Relaxed structures: Pmmn Cu3Sn(100) on P3121 GeO2(10-10)

1 cell of Cu3Sn(100) on 1 of GeO2(10-10), with [001] along [1-210]; the film is strained by +3.6% and +3.5% in the plane and −2.9% along its normal. The learned potential PET-MAD placed the film on the substrate, for up to three pairs of terminations. DFT then relaxed up to 6 Å on each side of the interface, with the rest of the substrate held and the rest of the film rigid, and the same atoms of each slab alone.

The interface (18 Cu, 15 Ge, 30 O and 6 Sn atoms), relaxed in r2SCAN+rVV10:
69
Lattice="4.9275 0 0 0 5.6507 0 0 0 46.08" pbc="T T F"
O 3.453 0.46 7.13
O 3.998 3.273 7.094
Ge 4.15 1.807 8.027
Ge 3.372 4.598 8.028
O 0.874 1.373 8.378
O 1.726 4.318 8.507
Ge 0.922 5.575 9.393
O 3.466 2.232 9.573
O 4.226 4.967 9.551
O 1.617 0.396 10.902
Ge 2.658 1.805 11.047
O 1.709 3.221 11.392
O 3.76 1.395 12.349
O 4.369 4.255 12.701
Ge 1.1 3.767 12.935
Ge 3.564 0 13.392
O 1.905 5.162 13.626
O 1.296 2.372 13.978
O 4.19 0.488 14.945
Ge 0.264 1.884 15.297
O 4.19 3.279 15.649
O 1.296 1.395 16.617
O 1.905 4.255 16.968
Ge 3.564 3.767 17.203
Ge 1.1 0 17.659
O 4.369 5.162 17.893
O 3.76 2.372 18.245
O 1.726 0.488 19.213
Ge 2.727 1.884 19.565
O 1.726 3.279 19.916
O 3.76 1.395 20.884
O 4.369 4.255 21.236
Ge 1.1 3.767 21.47
Ge 3.562 5.647 21.918
O 1.902 5.174 22.128
O 1.257 2.393 22.543
O 4.182 0.486 23.477
Ge 0.173 1.933 23.828
O 4.016 3.286 24.104
O 1.043 1.664 25.302
O 1.888 4.624 25.258
Ge 3.435 3.908 25.612
Ge 1.176 0.22 26.327
O 4.399 5.16 26.45
O 3.255 2.721 26.919
Cu 4.456 1.974 28.423
Cu 1.902 0.441 28.514
Sn 1.868 3.275 28.481
Cu 4.247 4.93 28.492
Cu 2.836 1.802 30.456
Cu 4.801 3.397 30.49
Cu 2.771 4.833 30.5
Sn 0.302 0.545 30.619
Sn 1.824 3.346 32.538
Cu 2.187 0.537 32.593
Cu 4.266 2.029 32.583
Cu 4.249 4.675 32.602
Sn 0.325 0.531 34.579
Cu 2.802 1.902 34.648
Cu 2.803 4.814 34.648
Cu 0.044 3.358 34.668
Cu 1.999 0.534 36.665
Cu 4.358 1.869 36.687
Sn 1.893 3.359 36.748
Cu 4.354 4.846 36.687
Cu 4.864 3.36 38.644
Cu 2.833 1.797 38.685
Cu 2.833 4.921 38.687
Sn 0.344 0.537 38.993

The strained slab of Pmmn Cu3Sn(100) alone (18 Cu and 6 Sn atoms), relaxed in r2SCAN+rVV10:
24
Lattice="4.9275 0 0 0 5.6507 0 0 0 24" pbc="T T F"
Sn 1.756 3.368 6.613
Cu 4.21 2.099 6.926
Cu 4.21 4.638 6.926
Cu 2.196 0.543 6.977
Sn 0.244 0.543 8.873
Cu 2.687 2.045 8.917
Cu 0.122 3.368 8.947
Cu 2.687 4.692 8.917
Cu 2.117 0.543 10.936
Cu 4.224 2.026 10.961
Cu 4.224 4.71 10.961
Sn 1.784 3.369 11.054
Sn 0.275 0.542 12.98
Cu 2.753 1.913 13.048
Cu 2.753 4.825 13.049
Cu 4.921 3.369 13.069
Cu 1.949 0.545 15.066
Cu 4.309 1.88 15.087
Sn 1.843 3.37 15.149
Cu 4.304 4.857 15.088
Cu 4.814 3.37 17.045
Cu 2.783 1.808 17.085
Cu 2.783 4.932 17.088
Sn 0.295 0.548 17.393
